Relaxed structures from a DFT study of these cases:
- atomic C on the stepped Ir(211) surface; 1.4 C atoms/nm²
- subsurface interstitial C under the stepped Ir(211) surface; 1.4 C atoms/nm²
- inward diffusion of C at the stepped Ir(211) surface; 1.4 C atoms/nm²
- outward diffusion of C at the stepped Ir(211) surface; 1.4 C atoms/nm²
- the transition state for diffusion of C into the stepped Ir(211) surface; 1.4 C atoms/nm²

They can include metastable forms, forms that only their symmetry keeps from distorting, and reference structures, such as a clean host or a free molecule. Many lattices were held, and may come from another functional. Learned potentials proposed many of the starting structures, and made any amorphous part.

A slab (1 C and 56 Ir atoms), relaxed in rev-vdW-DF2 with the first 16 atoms held:
57
Lattice="8.6346 0 0 -1.7269 8.4602 0 0 0 23.7" pbc="T T F"
Ir 4.317 1.762 5.5
Ir 6.044 3.878 5.5
Ir -0.864 5.993 5.5
Ir 0.864 8.108 5.5
Ir 6.908 1.41 6.288
Ir 0 3.525 6.288
Ir 1.727 5.64 6.288
Ir 3.454 7.755 6.288
Ir 0.864 1.058 7.076
Ir 2.59 3.173 7.076
Ir 4.317 5.288 7.076
Ir 6.044 7.403 7.076
Ir 3.454 0.705 7.865
Ir 5.181 2.82 7.865
Ir 6.908 4.935 7.865
Ir 0 7.05 7.865
Ir 6.06 0.333 8.626
Ir 7.79 2.452 8.621
Ir 0.885 4.57 8.626
Ir 2.61 6.682 8.626
Ir 1.74 2.104 9.434
Ir 3.466 4.22 9.429
Ir 5.193 6.336 9.429
Ir -1.713 8.45 9.434
Ir 4.325 1.758 10.201
Ir 6.051 3.872 10.212
Ir -0.857 5.986 10.201
Ir 0.872 8.101 10.203
Ir 6.923 1.405 10.969
Ir 0.008 3.511 10.969
Ir 1.732 5.633 10.983
Ir 3.461 7.751 10.983
Ir 0.865 1.056 11.796
Ir 2.591 3.169 11.79
Ir 4.329 5.278 11.779
Ir 6.048 7.403 11.789
Ir 5.176 2.815 12.535
Ir 6.912 4.941 12.535
Ir 3.449 0.7 12.561
Ir 0.003 7.056 12.561
Ir 6.052 0.326 13.331
Ir 7.79 2.452 13.325
Ir 0.891 4.58 13.33
Ir 2.626 6.668 13.312
Ir 1.741 2.112 14.206
Ir 3.475 4.227 14.183
Ir 5.188 6.324 14.183
Ir -1.721 8.446 14.206
Ir 4.333 1.808 14.843
Ir -0.906 5.968 14.843
Ir 6.049 3.873 14.863
Ir 0.806 8.154 14.898
Ir 6.859 1.474 15.583
Ir -0.073 3.56 15.584
Ir 1.7 5.523 15.643
Ir 3.562 7.804 15.643
C 1.838 7.311 16.359

A slab (1 C and 56 Ir atoms), relaxed in rev-vdW-DF2 with the first 16 atoms held:
57
Lattice="8.6346 0 0 -1.7269 8.4602 0 0 0 23.7" pbc="T T F"
Ir 4.317 1.762 5.5
Ir 6.044 3.878 5.5
Ir -0.864 5.993 5.5
Ir 0.864 8.108 5.5
Ir 6.908 1.41 6.288
Ir 0 3.525 6.288
Ir 1.727 5.64 6.288
Ir 3.454 7.755 6.288
Ir 0.864 1.058 7.076
Ir 2.59 3.173 7.076
Ir 4.317 5.288 7.076
Ir 6.044 7.403 7.076
Ir 3.454 0.705 7.865
Ir 5.181 2.82 7.865
Ir 6.908 4.935 7.865
Ir 0 7.05 7.865
Ir 6.064 0.337 8.622
Ir 7.785 2.448 8.628
Ir 0.883 4.567 8.622
Ir 2.613 6.688 8.628
Ir 1.741 2.103 9.433
Ir 3.469 4.219 9.433
Ir 5.19 6.336 9.433
Ir -1.717 8.452 9.433
Ir 4.328 1.753 10.204
Ir 6.053 3.871 10.205
Ir -0.86 5.989 10.207
Ir 0.871 8.1 10.205
Ir 6.916 1.409 10.986
Ir 0.013 3.529 10.955
Ir 1.726 5.627 10.955
Ir 3.457 7.747 10.986
Ir 0.865 1.061 11.788
Ir 2.592 3.171 11.791
Ir 4.314 5.286 11.788
Ir 6.046 7.402 11.791
Ir 6.904 4.938 12.542
Ir -0.003 7.053 12.542
Ir 3.452 0.708 12.55
Ir 5.178 2.821 12.55
Ir 6.072 0.33 13.327
Ir 7.787 2.447 13.333
Ir 0.889 4.562 13.327
Ir 2.614 6.686 13.333
Ir 1.747 2.099 14.204
Ir 3.475 4.213 14.203
Ir 5.192 6.336 14.177
Ir -1.715 8.452 14.177
Ir 6.041 3.891 14.85
Ir 0.849 8.108 14.85
Ir 4.313 1.766 14.854
Ir -0.855 5.986 14.859
Ir -0.054 3.578 15.575
Ir 1.665 5.683 15.575
Ir 6.968 1.506 15.687
Ir 3.373 7.677 15.687
C 6.164 0.255 16.799

A slab (1 C and 56 Ir atoms), relaxed in rev-vdW-DF2 with the first 16 atoms held:
57
Lattice="8.6346 0 0 -1.7269 8.4602 0 0 0 23.7" pbc="T T F"
Ir 4.317 1.762 5.5
Ir 6.044 3.878 5.5
Ir -0.864 5.993 5.5
Ir 0.864 8.108 5.5
Ir 6.908 1.41 6.288
Ir 0 3.525 6.288
Ir 1.727 5.64 6.288
Ir 3.454 7.755 6.288
Ir 0.864 1.058 7.076
Ir 2.59 3.173 7.076
Ir 4.317 5.288 7.076
Ir 6.044 7.403 7.076
Ir 3.454 0.705 7.865
Ir 5.181 2.82 7.865
Ir 6.908 4.935 7.865
Ir 0 7.05 7.865
Ir 6.062 0.338 8.626
Ir 7.791 2.453 8.625
Ir 0.879 4.569 8.631
Ir 2.609 6.682 8.625
Ir 0.003 0.001 9.431
Ir 1.731 2.1 9.408
Ir 3.47 4.229 9.407
Ir 5.181 6.342 9.431
Ir 4.319 1.761 10.201
Ir 6.047 3.873 10.21
Ir -0.86 5.99 10.213
Ir 0.869 8.105 10.209
Ir 6.913 1.407 11
Ir -0.006 3.512 10.982
Ir 1.738 5.648 10.982
Ir 3.458 7.751 11
Ir 2.634 3.137 11.741
Ir 0.877 1.059 11.776
Ir 4.319 5.274 11.776
Ir 6.042 7.405 11.787
Ir 6.88 4.94 12.546
Ir -0.01 7.077 12.546
Ir 3.457 0.699 12.563
Ir 5.188 2.818 12.563
Ir 6.066 0.335 13.342
Ir 7.814 2.438 13.347
Ir 0.822 4.617 13.335
Ir 2.629 6.661 13.347
C 2.363 3.353 13.661
Ir 5.202 6.328 14.2
Ir -1.706 8.443 14.2
Ir 1.636 1.991 14.822
Ir 3.556 4.341 14.817
Ir 4.327 1.754 14.932
Ir 6.088 3.891 14.894
Ir -0.855 5.986 14.867
Ir 0.859 8.061 14.894
Ir 6.853 1.451 15.593
Ir 3.403 7.801 15.593
Ir -0.104 3.598 15.694
Ir 1.635 5.725 15.693

A slab (1 C and 56 Ir atoms), relaxed in rev-vdW-DF2 with the first 16 atoms held:
57
Lattice="8.6346 0 0 -1.7269 8.4602 0 0 0 23.7" pbc="T T F"
Ir 4.317 1.762 5.5
Ir 6.044 3.878 5.5
Ir -0.864 5.993 5.5
Ir 0.864 8.108 5.5
Ir 6.908 1.41 6.288
Ir 0 3.525 6.288
Ir 1.727 5.64 6.288
Ir 3.454 7.755 6.288
Ir 0.864 1.058 7.076
Ir 2.59 3.173 7.076
Ir 4.317 5.288 7.076
Ir 6.044 7.403 7.076
Ir 3.454 0.705 7.865
Ir 5.181 2.82 7.865
Ir 6.908 4.935 7.865
Ir 0 7.05 7.865
Ir 6.064 0.338 8.627
Ir 7.789 2.451 8.627
Ir 0.88 4.567 8.627
Ir 2.609 6.684 8.627
Ir 1.727 2.101 9.409
Ir 3.465 4.221 9.417
Ir 5.195 6.348 9.409
Ir -1.721 8.455 9.437
Ir 4.315 1.759 10.208
Ir 6.047 3.881 10.208
Ir -0.86 5.986 10.21
Ir 0.871 8.106 10.21
Ir 6.925 1.396 10.994
Ir -0.001 3.512 10.977
Ir 1.716 5.649 10.956
Ir 3.466 7.759 10.977
Ir 0.883 1.062 11.794
Ir 2.612 3.156 11.814
Ir 4.338 5.27 11.814
Ir 6.044 7.383 11.794
Ir 5.216 2.791 12.542
Ir -0.018 7.065 12.546
Ir 3.459 0.716 12.558
Ir 6.899 4.928 12.558
C 3 4.601 13.243
Ir 6.072 0.323 13.337
Ir 7.806 2.446 13.338
Ir 0.886 4.559 13.354
Ir 2.618 6.681 13.354
Ir -1.704 8.441 14.216
Ir 1.759 2.087 14.27
Ir 5.214 6.319 14.271
Ir 4.334 1.715 14.901
Ir 6.094 3.871 14.901
Ir -0.851 5.984 14.866
Ir 0.875 8.097 14.865
Ir 3.523 4.174 15.042
Ir 6.888 1.426 15.59
Ir -0.035 3.547 15.61
Ir 3.426 7.786 15.61
Ir 1.621 5.726 15.711

A slab (1 C and 56 Ir atoms), relaxed in rev-vdW-DF2 with the first 16 atoms held:
57
Lattice="8.6346 0 0 -1.7269 8.4602 0 0 0 23.7" pbc="T T F"
Ir 4.317 1.762 5.5
Ir 6.044 3.878 5.5
Ir -0.864 5.993 5.5
Ir 0.864 8.108 5.5
Ir 6.908 1.41 6.288
Ir 0 3.525 6.288
Ir 1.727 5.64 6.288
Ir 3.454 7.755 6.288
Ir 0.864 1.058 7.076
Ir 2.59 3.173 7.076
Ir 4.317 5.288 7.076
Ir 6.044 7.403 7.076
Ir 3.454 0.705 7.865
Ir 5.181 2.82 7.865
Ir 6.908 4.935 7.865
Ir 0 7.05 7.865
Ir 6.066 0.341 8.627
Ir 7.792 2.45 8.623
Ir 0.884 4.57 8.624
Ir 2.609 6.687 8.622
Ir 1.74 2.112 9.42
Ir 3.466 4.229 9.425
Ir 5.183 6.326 9.405
Ir -1.722 8.447 9.438
Ir 4.322 1.759 10.207
Ir 6.053 3.872 10.203
Ir -0.857 5.978 10.189
Ir 0.871 8.101 10.207
Ir 6.917 1.415 10.997
Ir 0.012 3.521 10.99
Ir 1.739 5.634 10.981
Ir 3.475 7.75 10.981
Ir 0.889 1.077 11.763
Ir 2.597 3.176 11.785
Ir 4.321 5.284 11.773
Ir 6.037 7.425 11.794
Ir 3.444 0.714 12.546
Ir 5.174 2.839 12.55
Ir 6.916 4.886 12.532
Ir 0.013 7.072 12.552
Ir 6.036 0.371 13.333
Ir 0.901 4.559 13.329
Ir 2.613 6.686 13.331
Ir 7.807 2.433 13.353
C 6.853 7.283 13.662
Ir 1.754 2.115 14.205
Ir 3.461 4.225 14.189
Ir 5.143 6.36 14.314
Ir 0.133 0.228 14.949
Ir 4.31 1.801 14.871
Ir 6.024 3.893 14.876
Ir 0.953 8.154 14.926
Ir -0.811 5.987 14.975
Ir -0.064 3.577 15.591
Ir 1.697 5.687 15.586
Ir 3.428 7.833 15.602
Ir 6.763 1.541 15.67

A slab (1 C and 56 Ir atoms), relaxed in rev-vdW-DF2 with the first 16 atoms held:
57
Lattice="8.6346 0 0 -1.7269 8.4602 0 0 0 23.7" pbc="T T F"
Ir 4.317 1.762 5.5
Ir 6.044 3.878 5.5
Ir -0.864 5.993 5.5
Ir 0.864 8.108 5.5
Ir 6.908 1.41 6.288
Ir 0 3.525 6.288
Ir 1.727 5.64 6.288
Ir 3.454 7.755 6.288
Ir 0.864 1.058 7.076
Ir 2.59 3.173 7.076
Ir 4.317 5.288 7.076
Ir 6.044 7.403 7.076
Ir 3.454 0.705 7.865
Ir 5.181 2.82 7.865
Ir 6.908 4.935 7.865
Ir 0 7.05 7.865
Ir 6.072 0.329 8.602
Ir 7.797 2.456 8.625
Ir 0.884 4.566 8.625
Ir 2.607 6.675 8.626
Ir 1.731 2.107 9.441
Ir 3.462 4.227 9.44
Ir 5.2 6.335 9.434
Ir -1.713 8.443 9.434
Ir 4.282 1.791 10.141
Ir 6.064 3.896 10.201
Ir -0.85 5.982 10.212
Ir 0.849 8.085 10.202
Ir 7.013 1.425 10.964
Ir 0.013 3.528 11.001
Ir 1.727 5.626 11.001
Ir 3.46 7.649 10.964
Ir 0.869 1.048 11.812
C 5.191 1.05 11.831
Ir 2.578 3.182 11.821
Ir 4.327 5.284 11.811
Ir 6.08 7.373 11.816
Ir 3.357 0.688 12.639
Ir 5.178 2.919 12.639
Ir 6.918 4.939 12.57
Ir -0.002 7.039 12.57
Ir 7.822 2.452 13.381
Ir 0.891 4.559 13.359
Ir 2.616 6.65 13.381
Ir 6.129 0.283 13.47
Ir 1.746 2.107 14.249
Ir 3.464 4.212 14.25
Ir 5.213 6.311 14.241
Ir -1.688 8.435 14.241
Ir 6.066 3.876 14.925
Ir -0.85 5.98 14.911
Ir 0.868 8.085 14.924
Ir 4.329 1.752 14.954
Ir 6.879 1.47 15.639
Ir -0.04 3.569 15.632
Ir 1.675 5.67 15.632
Ir 3.388 7.77 15.638

A slab (1 C and 56 Ir atoms), relaxed in rev-vdW-DF2 with the first 16 atoms held:
57
Lattice="8.6346 0 0 -1.7269 8.4602 0 0 0 23.7" pbc="T T F"
Ir 4.317 1.762 5.5
Ir 6.044 3.878 5.5
Ir -0.864 5.993 5.5
Ir 0.864 8.108 5.5
Ir 6.908 1.41 6.288
Ir 0 3.525 6.288
Ir 1.727 5.64 6.288
Ir 3.454 7.755 6.288
Ir 0.864 1.058 7.076
Ir 2.59 3.173 7.076
Ir 4.317 5.288 7.076
Ir 6.044 7.403 7.076
Ir 3.454 0.705 7.865
Ir 5.181 2.82 7.865
Ir 6.908 4.935 7.865
Ir 0 7.05 7.865
Ir 6.049 0.341 8.638
Ir 7.776 2.463 8.645
Ir 0.876 4.58 8.638
Ir 2.635 6.661 8.616
Ir 1.78 2.23 9.389
Ir 6.806 8.386 9.389
Ir 3.472 4.231 9.456
Ir 5.184 6.328 9.456
Ir 4.343 1.764 10.237
Ir 6.05 3.873 10.231
Ir -0.86 5.968 10.237
Ir 0.986 8.008 10.228
C 1.215 0.771 10.526
Ir 6.917 1.408 11.044
Ir 0.004 3.516 11.044
Ir 1.739 5.614 11.032
Ir 3.482 7.749 11.032
Ir 2.595 3.156 11.841
Ir 4.319 5.287 11.835
Ir 6.062 7.402 11.841
Ir 0.798 1.112 12.34
Ir 3.459 0.705 12.602
Ir 5.152 2.835 12.592
Ir 6.888 4.96 12.592
Ir 0.002 7.045 12.602
Ir 6.076 0.332 13.384
Ir 7.673 2.548 13.435
Ir 0.89 4.556 13.384
Ir 2.61 6.682 13.374
Ir 3.453 4.234 14.26
Ir 5.178 6.346 14.261
Ir 1.762 2.169 14.522
Ir 6.862 8.415 14.522
Ir 4.313 1.783 14.935
Ir -0.884 5.992 14.934
Ir 0.845 8.122 14.924
Ir 6.002 3.912 14.957
Ir 1.659 5.707 15.63
Ir 3.375 7.809 15.63
Ir 6.815 1.476 15.667
Ir -0.083 3.603 15.667

A slab (1 C and 56 Ir atoms), relaxed in rev-vdW-DF2 with the first 16 atoms held:
57
Lattice="8.6346 0 0 -1.7269 8.4602 0 0 0 23.7" pbc="T T F"
Ir 4.317 1.762 5.5
Ir 6.044 3.878 5.5
Ir -0.864 5.993 5.5
Ir 0.864 8.108 5.5
Ir 6.908 1.41 6.288
Ir 0 3.525 6.288
Ir 1.727 5.64 6.288
Ir 3.454 7.755 6.288
Ir 0.864 1.058 7.076
Ir 2.59 3.173 7.076
Ir 4.317 5.288 7.076
Ir 6.044 7.403 7.076
Ir 3.454 0.705 7.865
Ir 5.181 2.82 7.865
Ir 6.908 4.935 7.865
Ir 0 7.05 7.865
Ir 6.052 0.356 8.629
Ir 7.787 2.451 8.64
Ir 0.882 4.57 8.64
Ir 2.588 6.689 8.629
Ir 5.233 6.303 9.25
Ir 1.729 2.113 9.448
Ir 8.63 0 9.463
Ir 3.453 4.235 9.463
Ir 4.311 1.796 10.211
Ir 6.05 3.866 10.236
Ir -0.851 5.989 10.236
Ir 0.83 8.107 10.211
Ir 6.926 1.403 11.026
Ir 0.007 3.519 11.022
Ir 1.738 5.624 11.026
Ir 3.308 7.875 11.009
C 4.807 6.652 11.079
Ir 0.894 1.077 11.832
Ir 2.578 3.139 11.832
Ir 4.266 5.084 12.031
Ir 6.233 7.494 12.032
Ir 3.432 0.723 12.612
Ir 5.209 2.761 12.595
Ir 6.923 4.923 12.606
Ir 0.064 7.035 12.595
Ir 6.074 0.321 13.402
Ir 7.81 2.435 13.378
Ir 0.903 4.551 13.378
Ir 2.627 6.675 13.402
Ir 1.74 2.105 14.284
Ir 5.207 6.324 14.338
Ir 0.049 0.01 14.399
Ir 3.456 4.181 14.397
Ir 4.32 1.748 14.933
Ir 6.049 3.866 14.92
Ir -0.851 5.991 14.92
Ir 0.879 8.108 14.933
Ir 6.859 1.463 15.641
Ir -0.055 3.571 15.639
Ir 1.666 5.678 15.641
Ir 3.409 7.792 15.647

A slab (1 C and 56 Ir atoms), relaxed in rev-vdW-DF2 with the first 16 atoms held:
57
Lattice="8.6346 0 0 -1.7269 8.4602 0 0 0 23.7" pbc="T T F"
Ir 4.317 1.762 5.5
Ir 6.044 3.878 5.5
Ir -0.864 5.993 5.5
Ir 0.864 8.108 5.5
Ir 6.908 1.41 6.288
Ir 0 3.525 6.288
Ir 1.727 5.64 6.288
Ir 3.454 7.755 6.288
Ir 0.864 1.058 7.076
Ir 2.59 3.173 7.076
Ir 4.317 5.288 7.076
Ir 6.044 7.403 7.076
Ir 3.454 0.705 7.865
Ir 5.181 2.82 7.865
Ir 6.908 4.935 7.865
Ir 0 7.05 7.865
Ir 6.045 0.319 8.625
Ir 7.741 2.491 8.57
Ir 0.896 4.588 8.625
Ir 2.615 6.678 8.639
Ir 1.836 2.128 9.41
Ir 6.917 8.351 9.41
Ir 3.473 4.231 9.454
Ir 5.184 6.326 9.454
Ir 4.331 1.752 10.226
Ir 6.036 3.884 10.223
Ir -0.85 5.981 10.226
Ir 0.896 8.081 10.227
C 0.022 1.744 10.253
Ir 1.757 5.632 11.022
Ir 3.468 7.727 11.022
Ir 6.822 1.37 11.065
Ir 0.022 3.617 11.065
Ir 4.328 5.279 11.836
Ir 0.925 1.007 11.945
Ir 2.626 3.173 11.853
Ir 6.051 7.368 11.853
Ir 3.472 0.699 12.584
Ir 5.182 2.825 12.589
Ir 6.903 4.933 12.589
Ir 0.01 7.033 12.584
Ir 6.075 0.313 13.388
Ir 7.798 2.446 13.409
Ir 0.908 4.561 13.388
Ir 2.631 6.665 13.383
Ir 1.76 2.097 14.277
Ir 3.484 4.211 14.258
Ir 5.206 6.321 14.258
Ir -1.702 8.432 14.278
Ir 4.334 1.752 14.916
Ir 6.053 3.871 14.914
Ir -0.85 5.978 14.916
Ir 0.886 8.09 14.913
Ir 6.858 1.447 15.632
Ir -0.045 3.567 15.631
Ir 1.674 5.679 15.634
Ir 3.406 7.8 15.634

A slab (1 C and 56 Ir atoms), relaxed in rev-vdW-DF2 with the first 16 atoms held:
57
Lattice="8.6346 0 0 -1.7269 8.4602 0 0 0 23.7" pbc="T T F"
Ir 4.317 1.762 5.5
Ir 6.044 3.878 5.5
Ir -0.864 5.993 5.5
Ir 0.864 8.108 5.5
Ir 6.908 1.41 6.288
Ir 0 3.525 6.288
Ir 1.727 5.64 6.288
Ir 3.454 7.755 6.288
Ir 0.864 1.058 7.076
Ir 2.59 3.173 7.076
Ir 4.317 5.288 7.076
Ir 6.044 7.403 7.076
Ir 3.454 0.705 7.865
Ir 5.181 2.82 7.865
Ir 6.908 4.935 7.865
Ir 0 7.05 7.865
Ir 6.057 0.334 8.629
Ir 7.791 2.45 8.617
Ir 0.885 4.568 8.617
Ir 2.61 6.688 8.63
Ir 1.741 2.104 9.429
Ir 3.466 4.221 9.431
Ir 5.186 6.339 9.433
Ir -1.717 8.45 9.431
Ir 4.324 1.755 10.209
Ir 6.049 3.874 10.2
Ir -0.861 5.989 10.199
Ir 0.87 8.102 10.209
Ir 6.923 1.418 10.956
Ir 0.014 3.513 10.975
Ir 1.721 5.623 10.956
Ir 3.455 7.753 10.991
Ir 0.862 1.058 11.791
Ir 2.589 3.172 11.791
Ir 4.319 5.279 11.781
Ir 6.051 7.401 11.78
Ir 5.174 2.813 12.548
Ir 6.927 4.919 12.513
Ir 0.003 7.058 12.548
Ir 3.434 0.721 12.572
Ir 7.777 2.431 13.324
Ir 0.899 4.581 13.322
Ir 6.056 0.344 13.366
Ir 2.597 6.687 13.366
Ir 0.014 0.014 14.212
Ir 1.713 2.125 14.204
Ir 3.442 4.212 14.213
Ir 5.243 6.294 14.181
Ir 6.048 3.896 14.848
Ir -0.881 5.984 14.85
Ir 4.281 1.821 14.891
C 3.823 7.448 14.855
Ir 0.8 8.131 14.891
Ir 6.833 1.512 15.63
Ir -0.072 3.583 15.578
Ir 1.613 5.688 15.629
Ir 2.962 8.158 16.329

A slab (1 C and 56 Ir atoms), relaxed in rev-vdW-DF2 with the first 16 atoms held:
57
Lattice="8.6346 0 0 -1.7269 8.4602 0 0 0 23.7" pbc="T T F"
Ir 4.317 1.762 5.5
Ir 6.044 3.878 5.5
Ir -0.864 5.993 5.5
Ir 0.864 8.108 5.5
Ir 6.908 1.41 6.288
Ir 0 3.525 6.288
Ir 1.727 5.64 6.288
Ir 3.454 7.755 6.288
Ir 0.864 1.058 7.076
Ir 2.59 3.173 7.076
Ir 4.317 5.288 7.076
Ir 6.044 7.403 7.076
Ir 3.454 0.705 7.865
Ir 5.181 2.82 7.865
Ir 6.908 4.935 7.865
Ir 0 7.05 7.865
Ir 6.063 0.337 8.618
Ir 7.791 2.451 8.626
Ir 0.883 4.567 8.622
Ir 2.61 6.681 8.627
Ir 1.743 2.107 9.427
Ir 3.465 4.217 9.427
Ir 5.192 6.334 9.431
Ir -1.714 8.452 9.431
Ir 4.328 1.755 10.2
Ir 6.053 3.872 10.204
Ir -0.853 5.984 10.205
Ir 0.87 8.101 10.204
Ir 6.919 1.407 10.977
Ir 0.011 3.517 10.976
Ir 1.736 5.631 10.977
Ir 3.458 7.745 10.977
Ir 0.866 1.054 11.794
Ir 2.595 3.17 11.792
Ir 4.322 5.286 11.793
Ir 6.054 7.395 11.771
Ir 3.453 0.71 12.547
Ir 5.176 2.819 12.546
Ir 6.896 4.944 12.552
Ir -0.01 7.061 12.552
Ir 6.048 0.349 13.269
Ir 7.794 2.456 13.315
Ir 0.896 4.556 13.329
Ir 2.607 6.677 13.315
Ir 1.746 2.086 14.201
Ir 3.487 4.217 14.201
Ir 5.226 6.307 14.252
Ir -1.682 8.424 14.253
Ir 4.309 1.769 14.868
Ir 6.044 3.858 14.863
Ir -0.795 5.937 14.881
Ir 0.882 8.111 14.863
C 5.396 7.932 15.525
Ir 6.892 1.473 15.632
Ir -0.048 3.536 15.572
Ir 1.707 5.683 15.573
Ir 3.389 7.756 15.632

A slab (1 C and 56 Ir atoms), relaxed in rev-vdW-DF2 with the first 16 atoms held:
57
Lattice="8.6346 0 0 -1.7269 8.4602 0 0 0 23.7" pbc="T T F"
Ir 4.317 1.762 5.5
Ir 6.044 3.878 5.5
Ir -0.864 5.993 5.5
Ir 0.864 8.108 5.5
Ir 6.908 1.41 6.288
Ir 0 3.525 6.288
Ir 1.727 5.64 6.288
Ir 3.454 7.755 6.288
Ir 0.864 1.058 7.076
Ir 2.59 3.173 7.076
Ir 4.317 5.288 7.076
Ir 6.044 7.403 7.076
Ir 3.454 0.705 7.865
Ir 5.181 2.82 7.865
Ir 6.908 4.935 7.865
Ir 0 7.05 7.865
Ir 6.081 0.364 8.591
Ir 7.79 2.458 8.634
Ir 0.876 4.567 8.634
Ir 2.586 6.66 8.591
Ir 1.735 2.11 9.44
Ir 3.46 4.227 9.443
Ir 5.224 6.31 9.419
Ir -1.723 8.454 9.444
Ir 4.312 1.766 10.213
Ir 6.045 3.869 10.218
Ir -0.854 5.994 10.218
Ir 0.86 8.113 10.213
Ir 3.516 7.705 10.763
Ir 6.904 1.424 10.995
Ir -0.001 3.526 11.008
Ir 1.712 5.641 10.995
Ir 0.823 1.061 11.793
Ir 2.579 3.213 11.791
Ir 4.32 5.286 11.822
Ir 6.048 7.401 11.822
Ir 3.271 0.856 12.627
Ir 5.171 2.832 12.582
Ir 6.899 4.943 12.572
Ir -0.011 7.057 12.582
C 3.036 8.097 12.567
Ir 7.808 2.473 13.362
Ir 0.865 4.545 13.363
Ir 6.235 0.415 13.524
Ir 2.567 6.499 13.524
Ir 3.484 4.171 14.25
Ir 1.716 2.124 14.326
Ir 5.216 6.318 14.252
Ir -1.661 8.442 14.25
Ir 6.048 3.879 14.907
Ir -0.864 5.99 14.906
Ir 4.338 1.745 14.95
Ir 0.887 8.092 14.951
Ir 6.887 1.514 15.709
Ir -0.075 3.585 15.665
Ir 1.621 5.639 15.711
Ir 3.419 7.786 15.673

A slab (1 C and 56 Ir atoms), relaxed in rev-vdW-DF2 with the first 16 atoms held:
57
Lattice="8.6346 0 0 -1.7269 8.4602 0 0 0 23.7" pbc="T T F"
Ir 4.317 1.762 5.5
Ir 6.044 3.878 5.5
Ir -0.864 5.993 5.5
Ir 0.864 8.108 5.5
Ir 6.908 1.41 6.288
Ir 0 3.525 6.288
Ir 1.727 5.64 6.288
Ir 3.454 7.755 6.288
Ir 0.864 1.058 7.076
Ir 2.59 3.173 7.076
Ir 4.317 5.288 7.076
Ir 6.044 7.403 7.076
Ir 3.454 0.705 7.865
Ir 5.181 2.82 7.865
Ir 6.908 4.935 7.865
Ir 0 7.05 7.865
Ir 6.063 0.339 8.627
Ir 7.791 2.453 8.627
Ir 0.881 4.566 8.627
Ir 2.607 6.681 8.627
Ir 0.014 0.002 9.408
Ir 1.733 2.109 9.438
Ir 3.454 4.215 9.408
Ir 5.192 6.335 9.416
Ir 4.326 1.76 10.209
Ir 6.043 3.874 10.208
Ir -0.86 5.995 10.208
Ir 0.868 8.1 10.209
Ir 6.921 1.413 10.978
Ir 0.017 3.511 10.993
Ir 1.726 5.626 10.977
Ir 3.443 7.763 10.955
Ir 0.864 1.037 11.793
Ir 2.61 3.176 11.793
Ir 4.339 5.268 11.811
Ir 6.067 7.384 11.812
Ir 3.435 0.719 12.543
Ir 6.943 4.905 12.541
Ir 5.186 2.829 12.557
Ir -0.008 7.042 12.557
C 4.722 6.718 13.233
Ir 7.8 2.437 13.336
Ir 0.899 4.561 13.336
Ir 6.072 0.336 13.357
Ir 2.612 6.674 13.358
Ir 1.749 2.097 14.212
Ir 3.485 4.202 14.27
Ir -1.694 8.435 14.27
Ir 4.328 1.752 14.864
Ir 6.061 3.833 14.898
Ir -0.818 5.985 14.898
Ir 0.875 8.099 14.865
Ir 5.246 6.292 15.031
Ir 6.879 1.445 15.611
Ir -0.021 3.542 15.588
Ir 1.686 5.661 15.611
Ir 3.344 7.844 15.711
